Relaxed crystal structures

Cs4Cu3(SeO3)4 (P-1), relaxed in r2SCAN+rVV10:
{"group": "P-1", "cell": {"a": 8.207, "b": 7.606, "c": 9.372, "alpha": 117.51, "beta": 71.03, "gamma": 112.67}, "sites": [["Cu", "1a", 0, 0, 0], ["Cu", "2i", 0.5708, 0.3619, -0.006], ["Cs", "2i", 0.6107, 0.2681, 0.3753], ["Cs", "2i", 0.0873, 0.7753, 0.3193], ["Se", "2i", 0.2182, 0.2745, 0.2137], ["Se", "2i", 0.6998, 0.7771, 0.2075], ["O", "2i", 0.1976, 0.0175, 0.082], ["O", "2i", 0.0091, 0.2603, 0.1943], ["O", "2i", 0.1981, 0.2793, 0.3975], ["O", "2i", 0.6543, 0.5243, 0.1885], ["O", "2i", 0.4894, 0.7872, 0.21], ["O", "2i", 0.7212, 0.9138, 0.401]]}

Cs2SeO3 (P-3m1), relaxed in r2SCAN+rVV10:
{"group": "P-3m1", "cell": {"a": 6.567, "c": 7.793}, "sites": [["Cs", "1a", 0, 0, 0], ["Cs", "1b", 0, 0, 0.5], ["Cs", "2d", "1/3", "2/3", 0.6535], ["Se", "2d", "1/3", "2/3", 0.1764], ["O", "6i", 0.1987, 0.8013, 0.2696]]}

Na12Cu3Se8 (I-4m2), relaxed in r2SCAN+rVV10:
{"group": "I-4m2", "cell": {"a": 9.091, "c": 13.767}, "sites": [["Na", "2a", 0, 0, 0], ["Na", "2b", 0, 0, 0.5], ["Na", "4e", 0, 0, 0.2485], ["Na", "8g", 0.2475, 0.2475, 0], ["Na", "8h", 0.2577, 0.7577, 0.25], ["Cu", "2c", 0, 0.5, 0.25], ["Cu", "4f", 0, 0.5, 0.6308], ["Se", "8i", 0.2506, 0, 0.377], ["Se", "8i", 0.2704, 0, 0.8639]]}

Na3CuSe2 (P42/mcm), relaxed in r2SCAN+rVV10:
{"group": "P4_2/mcm", "cell": {"a": 6.431, "c": 7.107}, "sites": [["Cu", "2a", 0, 0, 0], ["Se", "4i", 0.2509, 0.2509, 0], ["Na", "4e", 0, 0.5, 0.25], ["Na", "2d", 0.5, 0.5, 0.25]]}

Cu2MnSnSe4 (I-4), relaxed in r2SCAN+rVV10:
{"group": "I-4", "cell": {"a": 5.708, "c": 11.459}, "sites": [["Cu", "2a", 0, 0, 0], ["Sn", "2b", 0, 0, 0.5], ["Cu", "2c", 0, 0.5, 0.25], ["Mn", "2d", 0, 0.5, 0.75], ["Se", "8g", 0.228, 0.246, 0.1278]]}

GdCu2BSe4 (P3121), relaxed in r2SCAN+rVV10:
{"group": "P3_121", "cell": {"a": 6.015, "c": 15.102}, "sites": [["Gd", "3a", 0.5301, 0, "1/3"], ["B", "3b", 0.7061, 0, "5/6"], ["Cu", "6c", 0.9402, 0.607, 0.4172], ["Se", "6c", 0.9336, 0.2495, 0.4951], ["Se", "6c", 0.5104, 0.4971, 0.3938]]}

Cu2MnSiSe4 (Pc), relaxed in r2SCAN+rVV10:
{"group": "Pn", "cell": {"a": 7.755, "b": 6.799, "c": 6.494, "beta": 90.18}, "sites": [["Cu", "2a", 0, 0.8482, 0], ["Cu", "2a", 0.7468, 0.326, 0.008], ["Mn", "2a", 0.2541, 0.3271, 0.007], ["Si", "2a", 0.0006, 0.1719, 0.499], ["Se", "2a", 0.0092, 0.8585, 0.3703], ["Se", "2a", 0.9914, 0.1712, 0.8525], ["Se", "2a", 0.2451, 0.3361, 0.3953], ["Se", "2a", 0.7554, 0.3223, 0.3759]]}

Cu2MnSiSe4 (I-42m), relaxed in r2SCAN+rVV10:
{"group": "I-42m", "cell": {"a": 5.62, "c": 10.82}, "sites": [["Mn", "2a", 0, 0, 0], ["Si", "2b", 0, 0, 0.5], ["Cu", "4d", 0, 0.5, 0.25], ["Se", "8i", 0.2685, 0.2685, 0.1273]]}

Cu13Ti5Se16 (I-42m), relaxed in r2SCAN+rVV10:
{"group": "I-42m", "cell": {"a": 11.25, "c": 11.198}, "sites": [["Ti", "2a", 0, 0, 0], ["Cu", "2b", 0, 0, 0.5], ["Ti", "8i", 0.2529, 0.2529, 0.2506], ["Cu", "8i", 0.2547, 0.2547, -0.0024], ["Cu", "16j", 0.253, -0.0001, 0.2509], ["Se", "8i", 0.1281, 0.1281, 0.1235], ["Se", "8i", 0.123, 0.123, 0.6258], ["Se", "16j", 0.626, 0.1265, 0.1264]]}

Cu13Ti5Se16 (I-4), relaxed in r2SCAN+rVV10:
{"group": "I-4", "cell": {"a": 11.224, "c": 11.249}, "sites": [["Ti", "2a", 0, 0, 0], ["Cu", "2c", 0, 0.5, 0.25], ["Ti", "8g", 0.2527, 0.252, -0.0038], ["Cu", "8g", 0.2523, -0.001, 0.001], ["Cu", "8g", 0.2516, 0.0008, 0.4993], ["Cu", "8g", 0.2593, 0.2587, 0.2527], ["Se", "8g", 0.1277, 0.1276, 0.1298], ["Se", "8g", 0.1249, 0.1248, 0.6206], ["Se", "8g", 0.6256, 0.1256, 0.1249], ["Se", "8g", 0.1236, 0.6243, 0.1255]]}

Cu13Ti5Te11Se5 (P1), relaxed in r2SCAN+rVV10:
{"group": "P1", "cell": {"a": 10.115, "b": 10.112, "c": 10.114, "alpha": 109.61, "beta": 109.71, "gamma": 109.11}, "sites": [["Ti", "1a", 0, 0, 0], ["Ti", "1a", 0.2514, 0.246, 0.5027], ["Ti", "1a", 0.7461, 0.7495, 0.501], ["Ti", "1a", 0.7548, 0.2547, 0.0003], ["Ti", "1a", 0.2514, 0.75, -0.0025], ["Cu", "1a", 0.7514, 0.2502, 0.5258], ["Cu", "1a", 0.0014, 0.2465, 0.2459], ["Cu", "1a", 0.0031, 0.7586, 0.7559], ["Cu", "1a", 0.7549, 0.0035, 0.7547], ["Cu", "1a", 0.2417, -0.0033, 0.2439], ["Cu", "1a", 0.4976, 0.748, 0.2508], ["Cu", "1a", 0.5059, 0.2468, 0.7472], ["Cu", "1a", 0.2537, 0.502, 0.7503], ["Cu", "1a", 0.7536, 0.5005, 0.2524], ["Cu", "1a", 0.4992, 0.5033, 0.5017], ["Cu", "1a", 1.0032, 0.9972, 0.4999], ["Cu", "1a", 0.4996, 0, -0.0008], ["Cu", "1a", -0.0036, 0.4949, -0.0049], ["Se", "1a", 0.2486, 0.2472, 0.256], ["Se", "1a", -0.0065, -0.0039, 0.746], ["Se", "1a", 0.753, 1.0082, 0.0006], ["Se", "1a", 1.0051, 0.7497, -0.0026], ["Se", "1a", 0.7532, 0.2488, 0.7597], ["Te", "1a", 0.75, 0.7503, 0.244], ["Te", "1a", 0.5115, 0.5062, 0.7582], ["Te", "1a", 0.2472, 0.4898, -0.0026], ["Te", "1a", 0.4951, 0.2504, -0.0004], ["Te", "1a", 0.2501, 0.7509, 0.7388], ["Te", "1a", 0.0133, 0.5107, 0.26], ["Te", "1a", 0.2526, 0.9869, 0.4991], ["Te", "1a", 0.4902, 0.7541, 0.5037], ["Te", "1a", 0.5065, 0.0081, 0.2582], ["Te", "1a", 0.751, 0.4941, 0.5039], ["Te", "1a", 0.9935, 0.2482, 0.5005]]}

Cu13Ti5Se16 (Fmm2), relaxed in r2SCAN+rVV10:
{"group": "Fmm2", "cell": {"a": 15.852, "b": 15.918, "c": 11.267}, "sites": [["Ti", "4a", 0, 0, 0], ["Cu", "4a", 0, 0, 0.2674], ["Ti", "8d", 0.252, 0, 1.0038], ["Ti", "8c", 0, 0.2525, 0.0094], ["Cu", "16e", 0.1261, 0.1271, 0.0059], ["Cu", "16e", 0.127, 0.1261, 0.5073], ["Cu", "8d", 0.2615, 0, 0.2616], ["Cu", "8c", 0, 0.2582, 0.7515], ["Se", "8d", 0.1254, 0, 0.1367], ["Se", "8c", 0, 0.1286, 0.8754], ["Se", "8d", 0.1242, 0, 0.6266], ["Se", "8c", 0, 0.1248, 0.3842], ["Se", "16e", 0.3753, 0.2502, 0.1304], ["Se", "16e", 0.2503, 0.3757, 0.8819]]}

Cu13Ti5Se16 (Pmm2), relaxed in r2SCAN+rVV10:
{"group": "Pmm2", "cell": {"a": 7.93, "b": 7.982, "c": 11.012}, "sites": [["Ti", "1a", 0, 0, 0.0057], ["Ti", "1c", 0.5, 0, 0.9959], ["Ti", "1b", 0, 0.5, 0.003], ["Ti", "1a", 0, 0, 0.4887], ["Ti", "1d", 0.5, 0.5, 0.5019], ["Cu", "4i", 0.2518, 0.2498, 0.0019], ["Cu", "4i", 0.246, 0.2557, 0.4986], ["Cu", "1b", 0, 0.5, 0.2531], ["Cu", "1d", 0.5, 0.5, 0.2547], ["Cu", "1a", 0, 0, 0.7389], ["Cu", "1c", 0.5, 0, 0.7461], ["Cu", "1d", 0.5, 0.5, 0.7477], ["Se", "2e", 0.2566, 0, 0.1337], ["Se", "2f", 0.2507, 0.5, 0.1249], ["Se", "2g", 0, 0.2485, 0.3703], ["Se", "2h", 0.5, 0.2516, 0.3747], ["Se", "2e", 0.2502, 0, 0.6199], ["Se", "2f", 0.2484, 0.5, 0.6285], ["Se", "2g", 0, 0.2514, 0.8699], ["Se", "2h", 0.5, 0.249, 0.874]]}
